Relaxed point defects in CuSCaSrF3 (P4/nmm)

Each is one defect in a periodic cell, named by the atoms that it adds and removes. Nearby atoms may have rearranged, and its site needn't be the most stable one. Unless it was free, the lattice is the bulk crystal's, which may come from another functional.

Sr in place of one S atom (Ca16Cu16F48S15Sr17, charge +3, atomic moments summing to 0.6 μB), loosely relaxed in r2SCAN:
112
Lattice="7.8385 7.8385 0 -7.8385 7.8385 0 0 0 14.1056" pbc="T T T"
Cu -1.026 8.818 0.013
Cu 2.984 8.819 0.012
S -2.939 4.898 1.317
S 4.899 4.899 1.317
S 0.98 4.772 1.378
S -3.07 8.818 1.39
S 0.98 8.818 1.363
S 5.029 8.818 1.39
S 0.98 12.865 1.378
Sr -6.856 8.815 2.326
Ca -1.268 3.224 2.718
Ca -4.613 6.573 2.719
Ca 6.573 6.573 2.718
Ca -4.61 11.063 2.718
Ca -0.942 6.892 2.762
Ca 2.902 6.893 2.761
Ca -0.942 10.742 2.762
Ca 2.902 10.741 2.761
F -0.903 0.979 3.854
F 0.981 2.862 3.857
F -6.858 6.935 3.861
F -4.974 8.818 3.857
F 0.98 6.853 4.038
F -0.982 8.816 4.036
F 2.942 8.816 4.037
F 0.98 10.781 4.037
F -0.997 4.948 4.106
F 2.958 4.949 4.106
F -2.887 6.841 4.104
F 4.847 6.841 4.104
F -2.886 10.795 4.106
F 4.846 10.794 4.105
F -0.997 12.686 4.105
F 2.957 12.686 4.105
Sr 0.98 4.902 5.564
Sr -2.933 8.817 5.564
Sr 0.98 8.818 5.571
Sr 4.894 8.818 5.564
Sr 0.98 12.734 5.563
Sr -2.939 4.898 5.659
Sr 4.9 4.899 5.658
Sr -6.858 8.817 5.668
F -0.978 0.98 7.023
F 0.98 2.936 7.024
F 0.98 6.85 7.036
F -6.858 6.861 7.025
F -4.9 8.818 7.023
F -0.987 8.818 7.037
F 2.947 8.818 7.037
F 0.98 10.786 7.036
F -0.961 4.89 7.07
F 2.922 4.89 7.07
F -2.948 6.876 7.07
F 4.908 6.877 7.07
F -2.948 10.76 7.07
F 4.908 10.759 7.07
F -0.961 12.748 7.071
F 2.922 12.748 7.07
Sr -0.975 6.863 8.548
Sr 2.935 6.863 8.549
Sr -0.975 10.775 8.548
Sr 2.935 10.775 8.548
Sr -0.981 2.941 8.568
Sr 2.941 2.941 8.568
Sr -4.897 6.858 8.568
Sr 6.858 6.859 8.568
F -0.982 0.981 10.05
F 0.98 2.942 10.048
F -6.858 6.858 10.048
F 0.98 6.862 10.042
F -4.897 8.819 10.05
F -0.976 8.819 10.042
F 2.936 8.819 10.042
F 0.98 10.777 10.042
F -2.939 2.945 10.059
F -4.895 4.901 10.062
F -0.983 4.898 10.062
F 2.943 4.899 10.062
F -2.94 6.856 10.059
F 4.9 6.856 10.059
F -2.94 10.783 10.059
F -0.983 12.74 10.062
Ca 0.98 0.981 11.323
Ca -2.939 4.9 11.319
Ca 0.98 4.913 11.304
Ca 4.899 4.9 11.319
Ca -2.925 8.819 11.3
Ca 0.98 8.819 11.322
Ca 4.885 8.819 11.301
Ca 0.98 12.726 11.304
S -0.971 2.931 12.745
S 2.931 2.931 12.746
S -4.908 6.868 12.746
S -0.967 6.876 12.709
S 2.926 6.877 12.709
S 6.867 6.868 12.746
S -0.967 10.761 12.709
S 2.927 10.761 12.709
Cu -0.903 0.98 14.036
Cu 0.98 2.865 14.031
Cu -0.939 4.955 14.02
Cu 2.899 4.956 14.02
Cu -6.859 6.932 14.03
Cu -2.894 6.906 14.008
Cu 4.854 6.908 14.008
Cu -4.974 8.819 14.036
Cu -2.894 10.73 14.007
Cu 4.854 10.729 14.008
Cu -0.939 12.681 14.02
Cu 2.9 12.681 14.02
Cu 0.979 6.83 14.101
Cu 0.98 10.806 14.101

Sr in place of one S atom (Ca16Cu16F48S15Sr17, charge -1, atomic moments summing to 0.6 μB), relaxed in r2SCAN:
112
Lattice="7.8385 7.8385 0 -7.8385 7.8385 0 0 0 14.1056" pbc="T T T"
Cu 0.973 2.744 0.321
Cu -6.868 7.053 0.321
Cu -0.819 0.977 0.391
Cu -5.073 8.817 0.387
S -2.939 4.899 1.254
S 4.9 4.899 1.255
S 0.982 4.982 1.397
S -2.764 8.818 1.416
S 0.978 8.817 1.428
S 4.721 8.818 1.415
S 0.982 12.653 1.396
Sr 0.981 0.981 2.64
Ca -1.269 3.172 2.597
Ca -4.611 6.622 2.591
Ca 6.57 6.624 2.597
Ca -4.609 11.013 2.591
Ca -0.92 6.911 2.703
Ca 2.879 6.911 2.703
Ca -0.919 10.723 2.703
Ca 2.878 10.723 2.703
F -0.971 0.979 4.078
F 0.978 2.91 4.069
F -0.997 4.93 4.064
F 2.957 4.929 4.063
F -2.878 6.847 4.074
F 4.836 6.847 4.076
F -6.86 6.888 4.07
F 0.98 6.864 4.087
F -4.908 8.818 4.078
F -0.957 8.816 4.103
F 2.917 8.816 4.103
F -2.876 10.788 4.074
F 0.98 10.771 4.087
F 4.834 10.788 4.076
F -0.996 12.704 4.064
F 2.955 12.706 4.062
Sr 0.98 4.889 5.527
Sr -2.934 8.818 5.541
Sr 4.894 8.819 5.542
Sr 0.98 12.745 5.527
Sr -2.94 4.898 5.577
Sr 0.98 8.818 5.57
Sr -2.939 12.736 5.577
Sr 0.979 0.981 5.759
F -2.926 2.935 7.049
F -4.906 4.914 7.046
F -0.972 4.885 7.045
F 2.932 4.885 7.045
F 0.98 6.844 7.033
F -2.951 6.863 7.049
F 4.912 6.862 7.049
F -0.986 8.819 7.045
F 2.947 8.819 7.045
F -2.952 10.773 7.049
F 0.981 10.792 7.034
F -0.972 12.753 7.046
F 0.98 2.957 7.095
F -4.88 8.819 7.095
F 6.84 8.819 7.096
F 0.98 14.68 7.094
Sr -0.973 6.862 8.543
Sr 2.934 6.862 8.543
Sr -0.973 10.776 8.543
Sr 2.935 10.777 8.543
Sr -0.98 2.942 8.612
Sr 2.941 2.942 8.612
Sr -4.898 6.859 8.613
Sr 6.859 6.859 8.612
F -0.976 4.923 10.01
F 2.937 4.923 10.009
F -2.914 6.862 10.003
F 0.981 6.861 10.006
F 4.876 6.862 10.004
F -0.978 8.82 10.009
F 2.94 8.82 10.009
F -2.915 10.779 10.003
F 0.981 10.781 10.006
F 4.876 10.779 10.004
F -0.976 12.717 10.009
F 2.938 12.717 10.009
F -0.97 0.982 10.062
F 0.981 2.938 10.066
F -6.858 6.865 10.065
F -4.908 8.82 10.063
Ca 0.981 8.82 11.332
Ca -2.938 4.901 11.366
Ca 0.982 4.89 11.361
Ca 4.9 4.901 11.365
Ca -2.953 8.82 11.353
Ca 4.914 8.82 11.354
Ca 0.981 12.75 11.361
Ca 0.98 0.982 11.548
S -1.044 2.999 12.625
S -4.832 6.803 12.626
S 6.795 6.8 12.624
S -4.831 10.837 12.625
S -0.956 6.874 12.669
S 2.916 6.876 12.668
S -0.955 10.763 12.669
S 2.916 10.762 12.668
Cu -0.873 4.874 14.016
Cu 2.834 4.875 14.014
Cu -2.966 7.01 14
Cu 4.926 7.007 13.999
Cu -0.918 8.818 14.049
Cu 2.877 8.818 14.05
Cu -2.966 10.626 14
Cu 4.927 10.629 14
Cu -0.873 12.763 14.015
Cu 2.833 12.763 14.014
Cu 0.98 6.892 14.053
Cu 0.98 10.742 14.053

Sr in place of one Cu atom (Ca16Cu15F48S16Sr17, charge +1), loosely relaxed in r2SCAN:
112
Lattice="7.8385 7.8385 0 -7.8385 7.8385 0 0 0 14.1056" pbc="T T T"
Cu 0.779 3.07 0.023
Cu -0.967 4.866 0.001
Cu 2.938 8.815 0.004
Cu -1.007 12.705 0.004
Cu 2.937 4.955 0.087
Cu 2.941 12.672 0.085
S -2.934 4.861 1.443
S 0.975 4.927 1.424
S 4.906 4.936 1.437
S 1.003 8.823 1.415
S 4.874 8.822 1.415
S 0.976 12.711 1.439
S 0.724 1.017 1.509
S -2.696 8.841 1.494
Ca -1.018 2.936 2.809
Ca -0.939 6.872 2.792
Ca 2.939 6.908 2.76
Ca 6.82 6.875 2.793
Ca 2.94 10.729 2.763
Ca -0.946 10.771 2.8
Ca 2.936 3.034 2.866
Ca -4.895 6.761 2.881
F -4.898 8.817 4.033
F 0.987 2.961 4.101
F -0.979 4.905 4.088
F 2.941 4.942 4.097
F -2.94 6.847 4.09
F 0.994 6.866 4.081
F 4.886 6.866 4.081
F -0.961 8.819 4.125
F 2.94 8.818 4.088
F 6.839 8.82 4.13
F -2.947 10.796 4.093
F 0.993 10.775 4.081
F 4.884 10.775 4.087
F -0.98 12.742 4.083
F 2.94 12.696 4.102
F 0.985 14.686 4.087
Sr -2.933 4.889 5.574
Sr 0.976 4.918 5.574
Sr 4.907 4.914 5.573
Sr -6.855 8.819 5.559
Sr -2.94 8.821 5.559
Sr 0.996 8.82 5.571
Sr 4.884 8.819 5.574
Sr 0.973 12.727 5.572
F 0.981 10.779 7.049
F -0.975 0.982 7.053
F -2.936 2.941 7.051
F 0.983 2.941 7.052
F -4.898 4.906 7.05
F -0.978 4.901 7.053
F 2.941 4.895 7.051
F -6.857 6.86 7.053
F -2.937 6.861 7.054
F 0.983 6.862 7.053
F 4.898 6.86 7.052
F -4.898 8.82 7.056
F -0.982 8.819 7.053
F 2.94 8.816 7.053
F -2.94 10.779 7.052
F -0.979 12.74 7.053
Sr -0.988 2.946 8.53
Sr -4.898 6.863 8.549
Sr -0.962 6.853 8.531
Sr 2.941 6.871 8.532
Sr 6.845 6.854 8.529
Sr -4.897 10.778 8.549
Sr -0.967 10.785 8.525
Sr 2.942 10.762 8.523
F 0.968 2.938 10.015
F -0.975 4.9 10.019
F 2.94 4.917 9.984
F -2.92 6.866 10.012
F 0.988 6.872 10.025
F 4.895 6.873 10.023
F -0.93 8.821 10.001
F 2.94 8.819 10.017
F 6.812 8.82 9.999
F -2.921 10.775 10.011
F 0.988 10.759 10.013
F 4.894 10.762 10.014
F -0.98 12.738 10.02
F 2.942 12.714 9.97
F 0.964 14.701 10.012
F -4.898 8.819 10.089
Ca 0.87 0.982 11.222
Ca -2.828 8.823 11.228
Ca -2.944 4.851 11.295
Ca 0.992 4.938 11.315
Ca 4.888 4.939 11.307
Ca 1.031 8.817 11.345
Ca 4.85 8.821 11.342
Ca 0.991 12.685 11.293
S 2.955 3.182 12.63
S -4.894 6.574 12.595
S -1.008 2.934 12.659
S -0.957 6.864 12.675
S 2.941 6.883 12.699
S 6.829 6.866 12.668
S 2.939 10.749 12.7
S -0.952 10.779 12.669
Cu -0.927 8.818 14.045
Cu 6.805 8.809 14.047
Cu 0.793 14.427 14.036
Cu -2.762 6.611 14.073
Cu 0.997 6.89 14.099
Cu 4.879 6.889 14.101
Sr -4.912 8.799 14.103
Cu 0.994 10.745 14.099
Cu 4.885 10.743 14.097
Cu -2.787 10.953 14.098

Ca in place of one F atom (Ca17Cu16F47S16Sr16, charge +1), loosely relaxed in r2SCAN:
112
Lattice="7.8385 7.8385 0 -7.8385 7.8385 0 0 0 14.1056" pbc="T T T"
Cu 0.979 2.991 0.005
Cu -0.959 4.908 0.004
Cu 2.938 4.912 0.006
Cu -4.849 8.818 0.02
Cu -0.946 8.818 0.007
Cu 2.93 8.819 0.007
Cu 6.816 8.818 0.011
Cu -0.959 12.729 0.004
Cu 2.939 12.725 0.006
Cu 0.979 14.645 0.004
S 0.974 0.98 1.331
S -2.927 4.89 1.37
S 0.987 4.913 1.389
S -2.911 8.818 1.372
S 0.995 8.818 1.415
S 4.896 8.818 1.389
S -2.927 12.746 1.37
S 0.987 12.723 1.389
Ca -0.985 2.95 2.716
Ca -4.864 6.836 2.708
Ca 2.938 6.87 2.743
Ca -4.864 10.799 2.708
Ca 2.938 10.765 2.743
Ca -0.985 14.685 2.716
Ca -0.963 6.871 2.75
Ca -0.963 10.764 2.75
F -4.867 8.817 3.94
F 0.992 2.96 4.02
F -0.961 4.891 4.043
F 2.946 4.905 4.037
F -2.926 6.861 4.035
F 4.909 6.869 4.042
F 6.842 8.817 4.027
F -2.925 10.774 4.035
F 4.909 10.766 4.042
F -0.96 12.744 4.043
F 2.946 12.729 4.036
F 0.992 14.675 4.019
F 0.991 6.848 4.067
F -0.965 8.817 4.05
F 2.955 8.817 4.07
F 0.992 10.787 4.067
Sr -6.811 8.818 5.35
Sr -2.925 4.898 5.486
Sr 0.992 4.89 5.537
Sr 0.981 8.818 5.538
Sr 4.913 8.818 5.54
Sr -2.925 12.738 5.486
Sr 0.992 12.746 5.537
Sr -2.951 8.818 5.561
F -0.963 4.912 7.028
F 2.953 4.932 7.013
F -2.844 6.804 7.017
F 0.99 6.852 7.045
F 4.875 6.856 7.026
F -2.845 10.832 7.017
F 0.99 10.784 7.045
F 4.875 10.779 7.026
F -0.963 12.725 7.027
F 2.954 12.704 7.012
F -0.897 0.98 7.147
F -0.959 8.818 7.053
F 2.949 8.819 7.054
F 0.926 2.886 7.15
F -6.912 6.911 7.151
Sr -4.692 6.702 8.522
Ca -6.799 8.819 8.485
Sr -4.692 10.935 8.522
Sr -1.151 3.103 8.577
Sr 6.688 6.695 8.577
Sr -0.94 6.889 8.552
Sr 2.913 6.874 8.553
Sr -0.94 10.748 8.552
Sr 2.913 10.764 8.553
F -0.927 0.98 9.927
F 0.979 2.859 9.893
F -6.859 6.94 9.894
F -5.027 8.819 10.035
F 2.941 8.819 10.042
F -0.982 4.938 10.077
F 2.934 4.931 10.087
F -2.898 6.863 10.076
F 0.988 6.865 10.053
F 4.857 6.851 10.08
F -0.961 8.819 10.06
F -2.897 10.776 10.076
F 0.988 10.774 10.052
F 4.856 10.788 10.08
F -0.982 12.7 10.076
F 2.933 12.708 10.086
Ca -2.95 4.914 11.43
Ca 0.985 4.914 11.368
Ca -2.933 8.819 11.366
Ca 0.987 8.819 11.381
Ca 4.878 8.819 11.377
Ca -2.95 12.725 11.43
Ca 0.985 12.724 11.368
Ca -6.854 8.819 11.622
S -0.97 2.935 12.675
S 2.934 2.941 12.698
S -4.904 6.857 12.698
S -0.966 6.861 12.707
S 2.943 6.866 12.71
S -0.966 10.776 12.707
S 2.943 10.771 12.71
S -0.97 14.702 12.675
Cu -2.921 6.862 14.102
Cu 0.986 6.878 14.102
Cu 4.905 6.873 14.101
Cu -2.921 10.773 14.102
Cu 0.986 10.758 14.101
Cu 4.906 10.764 14.101

Ca in place of one F atom (Ca17Cu16F47S16Sr16, charge +3), relaxed in r2SCAN:
112
Lattice="7.8385 7.8385 0 -7.8385 7.8385 0 0 0 14.1056" pbc="T T T"
Cu 0.992 2.993 0.042
Cu -4.917 4.916 0.005
Cu -0.968 4.916 0.009
Cu 2.921 4.883 0.005
Cu 0.966 6.903 0.002
Cu -4.857 8.818 0.016
Cu -0.968 8.818 0.031
Cu 2.882 8.818 0.021
Cu 0.966 10.733 0.002
Cu -0.969 12.72 0.009
Cu 0.991 14.643 0.042
Cu 6.788 8.818 0.094
S 0.979 0.979 1.357
S -2.948 4.908 1.352
S 0.98 4.914 1.379
S 4.89 4.89 1.351
S -2.951 8.818 1.393
S 0.968 8.818 1.433
S 4.858 8.818 1.39
S 0.98 12.722 1.378
Ca -1.024 2.984 2.679
Ca -4.855 6.837 2.714
Ca -0.947 6.853 2.726
Ca 2.938 6.863 2.743
Ca -4.855 10.799 2.714
Ca -0.946 10.782 2.726
Ca 2.938 10.772 2.743
Ca -1.024 14.651 2.679
F 0.967 2.981 3.996
F -2.907 6.855 4.044
F -0.943 8.817 4.034
F 6.778 8.817 3.977
F -2.906 10.781 4.045
F 0.967 14.654 3.994
F -2.936 2.942 4.054
F -4.878 4.915 4.053
F -0.964 4.895 4.055
F 2.961 4.881 4.054
F 0.998 6.84 4.065
F 4.903 6.855 4.055
F -4.857 8.818 4.12
F 2.952 8.817 4.064
F 0.998 10.795 4.066
F -0.964 12.74 4.055
Sr 0.893 0.979 5.207
Sr -2.919 4.886 5.497
Sr 1.011 4.909 5.513
Sr -2.829 8.818 5.465
Sr 0.996 8.817 5.531
Sr 4.874 8.818 5.528
Sr 1.011 12.726 5.512
Sr -2.919 12.75 5.497
F 1.362 2.618 7.031
F -0.931 4.859 7.05
F 2.951 5.001 7.016
F -2.962 6.886 7.011
F 0.959 6.854 7.046
F -6.481 7.177 7.034
F -0.977 8.819 7.042
F 2.94 8.819 7.044
F -2.961 10.751 7.011
F 0.959 10.782 7.046
F 2.951 12.636 7.015
F -0.828 0.981 7.141
F 4.902 6.882 7.062
F 4.902 10.756 7.062
F -0.929 12.779 7.05
Ca -6.85 8.819 8.541
Sr -1.17 3.1 8.631
Sr 3.157 3.303 8.631
Sr -4.682 6.496 8.63
Sr 6.669 6.7 8.631
Sr -0.956 6.889 8.551
Sr 2.884 6.933 8.564
Sr -0.956 10.748 8.552
Sr 2.884 10.704 8.564
F -4.706 8.819 9.056
F -0.877 0.981 9.923
F 1.045 2.796 9.866
F -6.792 7.004 9.869
F -0.984 8.819 10.032
F -0.962 4.922 10.09
F -2.889 6.826 10.114
F 0.953 6.879 10.052
F 4.857 6.876 10.086
F 2.916 8.819 10.078
F -2.89 10.811 10.116
F 0.953 10.76 10.051
F 4.856 10.763 10.086
F -0.962 12.716 10.089
F 2.922 5.021 10.155
F 2.921 12.616 10.153
Ca 0.967 4.985 11.448
Ca -2.83 8.818 11.418
Ca 0.958 8.819 11.39
Ca 4.814 8.819 11.443
Ca 0.967 12.653 11.448
Ca -2.932 4.881 11.489
Ca 4.906 4.919 11.489
Ca 0.828 0.98 11.77
S -4.943 6.905 12.629
S -4.944 10.731 12.629
S -0.996 2.933 12.704
S -0.996 6.871 12.728
S 2.915 6.866 12.728
S 6.842 6.865 12.704
S -0.996 10.766 12.728
S 2.916 10.772 12.728
Cu -2.991 6.872 14.096
Cu 4.863 6.872 14.103
Cu -2.991 10.764 14.096
Cu 4.863 10.764 14.103

Ca in place of one F atom (Ca17Cu16F47S16Sr16, charge -1, atomic moments summing to 0.8 μB), loosely relaxed in r2SCAN:
112
Lattice="7.8385 7.8385 0 -7.8385 7.8385 0 0 0 14.1056" pbc="T T T"
Cu 2.751 12.868 0.047
Cu 2.037 2.48 0.403
Cu -5.694 7.597 0.369
S 0.268 0.975 0.825
S -2.948 4.699 1.209
S 4.884 5.104 1.299
S 0.963 4.839 1.409
S 4.713 8.822 1.405
Cu -4.092 9.13 1.386
S 0.913 12.594 1.405
S -2.217 8.179 1.514
S 1.07 8.744 1.474
Ca -1.29 2.939 2.428
Ca -1.023 14.478 2.478
Ca -4.237 6.478 2.708
Ca 2.997 7.056 2.729
Ca -0.924 10.603 2.708
Ca 2.865 10.709 2.702
Ca 3.243 3.636 2.783
Ca -0.657 6.629 2.878
Ca -6.36 8.86 3.045
F 4.826 10.764 4.02
F -0.968 12.63 3.999
F -0.631 1.513 4.128
F -0.838 4.588 4.072
F 5.172 6.964 4.05
F 2.977 8.821 4.149
F -2.892 10.795 4.108
F 1.015 10.752 4.1
F 2.977 12.674 4.098
F 0.65 14.86 4.111
F 3.059 5.304 4.232
F -2.558 6.681 4.219
F 1.07 6.845 4.208
F -0.921 8.829 4.178
F 1.849 2.78 4.428
Sr -2.936 8.776 5.538
Sr 4.974 8.851 5.521
Sr 0.984 12.77 5.491
Sr -2.904 4.8 5.626
Sr 1.04 4.841 5.621
Sr 0.993 8.826 5.595
Sr -2.838 12.776 5.597
Sr -6.86 8.795 5.943
F 0.939 6.831 7.044
F 4.909 6.887 7.033
F 2.968 8.828 7.014
F -2.953 10.771 7.032
F 0.923 10.801 7.025
F 2.921 12.721 7.034
F -0.965 4.863 7.068
F 2.986 4.869 7.065
F -2.976 6.816 7.064
F -1.002 8.8 7.068
F 4.89 10.734 7.082
F -0.95 12.757 7.071
F 0.941 2.954 7.194
F -4.848 8.823 7.175
F 6.813 8.801 7.161
F 0.953 14.635 7.163
Sr -1.037 6.856 8.549
Sr 2.89 6.863 8.486
Sr -1.033 10.764 8.542
Sr 2.854 10.78 8.516
Sr -1.05 2.939 8.649
Sr 2.924 2.946 8.639
Sr -4.917 6.834 8.626
Sr 6.805 6.833 8.648
F 2.82 8.811 9.939
F 0.907 2.921 10.048
F -1.066 4.914 10.001
F 2.864 4.948 9.965
F 0.922 6.861 9.959
F 4.79 6.864 9.961
F -1.063 8.818 10.028
F -2.966 10.781 10.032
F 0.893 10.774 10.009
F 4.77 10.772 9.969
F -1.053 12.698 10.026
F 2.854 12.704 10.007
F -2.975 6.863 10.051
F -4.971 8.81 10.085
F 6.776 8.808 10.068
F 0.921 14.708 10.083
Ca -3.014 4.87 11.346
Ca 0.899 4.907 11.318
Ca 4.798 4.927 11.338
Ca 0.894 8.795 11.297
Ca 4.741 8.816 11.254
Ca -3.026 8.847 11.4
Ca 0.893 12.739 11.361
Ca 0.859 1.008 11.516
S 2.831 3.115 12.466
S -4.912 6.74 12.548
S -1.24 3.01 12.573
S 6.61 6.747 12.581
S -0.976 6.801 12.625
S 2.783 6.9 12.587
S 2.741 10.74 12.577
S -1.173 10.724 12.776
Cu 6.275 8.811 13.694
Cu -3.096 6.898 13.946
Cu -0.792 8.807 13.936
Cu 4.612 10.692 13.915
Cu -0.914 4.886 13.999
Cu 2.744 5.001 14.001
Cu 4.648 6.927 13.957
Cu 2.775 8.837 14
Cu 0.898 10.779 14.01
Cu -0.914 12.739 13.991
Cu 0.909 6.849 14.088
Cu -3.268 11.019 14.086

Ca in place of one F atom (Ca17Cu16F47S16Sr16, charge -3, atomic moments summing to 0.8 μB), loosely relaxed in r2SCAN:
112
Lattice="7.8385 7.8385 0 -7.8385 7.8385 0 0 0 14.1056" pbc="T T T"
Cu 3.116 8.891 0.017
Cu -6.452 7.851 0.092
Cu 1.44 2.653 0.392
S -0.425 1.097 0.91
Cu -4.631 9.005 1.056
S -2.863 12.581 1.079
S -2.91 4.988 1.21
S 1.112 12.367 1.217
S 1.014 8.705 1.308
Cu 5.106 8.691 1.298
S 0.971 4.794 1.439
S -2.509 8.772 1.412
Ca -0.76 14.182 1.95
Ca -1.393 3.165 2.57
Ca -4.706 6.517 2.6
Ca 2.786 7.016 2.599
Ca 3.325 3.445 2.709
Ca -0.924 6.853 2.718
Ca -0.839 10.66 2.679
Ca 2.876 10.661 2.717
Ca 1.08 1.154 3.014
S 5.255 7.557 3.292
F 0.984 14.675 3.463
F -0.902 12.631 3.805
F -0.985 4.899 4.049
F -2.871 6.832 4.013
F 3.062 5.227 4.069
F 0.921 6.849 4.078
F -0.976 8.791 4.098
F 2.83 8.863 4.135
F 0.961 10.78 4.105
F 4.746 10.845 4.083
F -2.814 10.851 4.082
F 2.896 12.686 4.069
F -0.531 2.081 4.423
F 2.017 2.704 4.456
Sr 5.122 5.205 5.406
Sr 1.033 4.812 5.48
Sr -3.043 8.862 5.462
Sr 0.881 12.925 5.471
Sr -2.973 4.942 5.561
Sr 0.958 8.832 5.568
Sr 5.032 8.925 5.634
F -0.777 14.849 5.577
Sr 0.886 0.895 6.001
F -2.961 10.837 6.94
F -4.934 4.938 7.02
F -0.97 4.911 6.987
F 2.99 4.936 6.952
F 0.966 6.826 6.984
F -2.977 6.896 7.025
F -1.052 8.818 6.976
F 2.937 8.868 7.034
F 0.938 10.836 6.976
F -2.951 3.046 7.089
F 4.834 6.939 7.093
F -1 12.703 7.091
F 0.94 2.994 7.156
F -4.867 8.84 7.16
F 1.04 14.632 7.339
F -1.05 1.086 7.357
Sr 2.96 3.002 8.51
Sr -1.009 6.876 8.458
Sr 2.904 6.872 8.504
Sr -1.032 10.758 8.474
Sr 2.877 10.81 8.508
Sr 6.797 6.834 8.589
Sr -4.87 6.858 8.638
Sr -1.035 3.025 8.667
F 2.893 4.912 9.943
F 0.925 6.859 9.909
F -1.036 8.79 9.922
F 0.92 10.764 9.916
F 0.976 2.947 9.998
F -1.027 5.002 9.95
F -2.944 6.865 10.044
F 4.827 6.863 10.015
F -4.95 8.847 10.023
F 2.9 8.817 9.961
F -2.972 10.762 9.972
F 4.805 10.797 9.967
F -1.035 12.683 9.957
F 2.887 12.747 10.018
F 6.803 8.82 10.104
F 0.942 14.73 10.093
Ca 0.953 8.781 11.246
Ca 0.916 4.888 11.314
Ca 4.841 4.897 11.319
Ca -3.004 8.819 11.323
Ca 0.904 12.731 11.326
Ca 0.882 1.037 11.408
Ca -2.969 4.875 11.353
Ca 4.867 8.834 11.441
S -1.139 3.112 12.474
S 2.729 6.768 12.541
S -0.985 10.559 12.473
S 2.858 10.743 12.492
S 2.922 2.933 12.634
S -1.019 6.797 12.615
S -1.118 14.383 12.658
S -4.989 6.873 12.766
Cu 4.679 6.87 13.821
Cu -0.864 12.381 13.81
Cu -0.851 8.728 13.904
Cu 1.031 10.524 13.902
Cu -2.944 10.588 13.947
Cu 2.984 12.623 13.908
Cu -0.853 4.807 14.008
Cu 2.873 4.908 14.014
Cu 0.919 6.738 14.019
Cu -3.019 7.018 13.995
Cu 4.864 10.703 14.096

Ca in place of one F atom (Ca17Cu16F47S16Sr16, charge +2, atomic moments summing to 0.2 μB), loosely relaxed in r2SCAN:
112
Lattice="7.8385 7.8385 0 -7.8385 7.8385 0 0 0 14.1056" pbc="T T T"
Cu 0.984 2.983 0.019
Cu -0.962 4.902 0.004
Cu 2.938 4.905 0.003
Cu 0.989 6.878 -0.001
Cu -4.852 8.818 0.031
Cu -0.951 8.818 0.01
Cu 2.933 8.819 0.008
Cu 6.825 8.819 0.025
Cu 0.99 10.759 -0.001
Cu -0.962 12.735 0.004
Cu 2.938 12.732 0.004
Cu 0.984 14.653 0.018
S -2.93 4.897 1.362
S 0.988 4.907 1.384
S -6.854 8.818 1.352
S -2.92 8.818 1.383
S 0.993 8.818 1.408
S 4.899 8.818 1.386
S -2.93 12.739 1.361
S 0.989 12.729 1.383
Ca -0.999 2.965 2.698
Ca -4.865 6.835 2.697
Ca -0.952 6.862 2.726
Ca 2.942 6.867 2.731
Ca -4.865 10.8 2.697
Ca -0.952 10.773 2.725
Ca 2.942 10.768 2.731
Ca -0.999 14.67 2.697
F -2.931 2.936 4.04
F 0.984 2.964 4.021
F -4.892 4.904 4.037
F -0.964 4.896 4.04
F 2.947 4.892 4.037
F -2.921 6.861 4.028
F 4.907 6.86 4.04
F -4.867 8.817 4.015
F -0.957 8.817 4.037
F 6.832 8.817 4.019
F -2.921 10.774 4.028
F -0.964 12.738 4.04
F 0.984 14.671 4.02
F 0.996 6.848 4.055
F 2.957 8.817 4.054
F 0.996 10.787 4.055
Sr 0.973 0.979 5.306
Sr -2.931 4.902 5.483
Sr 0.993 4.906 5.523
Sr -2.891 8.818 5.494
Sr 0.995 8.818 5.525
Sr 4.895 8.818 5.527
Sr -2.931 12.734 5.483
Sr 0.993 12.729 5.522
F -0.966 4.918 7.025
F 2.947 4.927 7.03
F -2.912 6.865 7.024
F 0.986 6.856 7.043
F 4.876 6.854 7.025
F -0.966 8.819 7.037
F 2.948 8.819 7.048
F -2.913 10.771 7.023
F 0.986 10.78 7.042
F 4.876 10.782 7.025
F -0.967 12.719 7.024
F 2.947 12.71 7.029
F -0.885 0.98 7.148
F 1.023 2.805 7.14
F -6.817 6.992 7.14
Ca 0.974 0.98 8.545
Sr -1.164 3.123 8.576
Sr 3.133 3.14 8.59
Sr -4.706 6.659 8.589
Sr 6.674 6.676 8.576
Sr -0.941 6.896 8.552
Sr 2.907 6.894 8.557
Sr -0.941 10.742 8.552
Sr 2.907 10.744 8.556
F -0.903 0.98 9.9
F 0.978 2.857 9.883
F -6.861 6.943 9.884
F -5.001 8.819 9.897
F -0.979 4.94 10.079
F 2.939 4.946 10.094
F -2.894 6.861 10.086
F 0.981 6.87 10.052
F 4.863 6.856 10.08
F -0.968 8.819 10.052
F 2.939 8.819 10.054
F -2.893 10.778 10.086
F 0.981 10.769 10.052
F 4.863 10.784 10.08
F -0.979 12.698 10.078
F 2.938 12.692 10.094
Ca 0.979 4.944 11.398
Ca -2.891 8.819 11.399
Ca 0.986 8.819 11.389
Ca 4.865 8.819 11.394
Ca 0.978 12.694 11.398
Ca -2.935 4.9 11.457
Ca -2.935 12.739 11.457
Ca -6.851 8.819 11.679
S -0.962 2.929 12.677
S -4.906 6.87 12.681
S -0.97 6.862 12.714
S 2.945 6.863 12.712
S -4.906 10.767 12.681
S -0.97 10.775 12.714
S 2.945 10.774 12.712
S -0.962 14.709 12.678
Cu -2.934 6.87 14.101
Cu 4.909 6.872 14.101
Cu -2.934 10.766 14.101
Cu 4.909 10.765 14.1
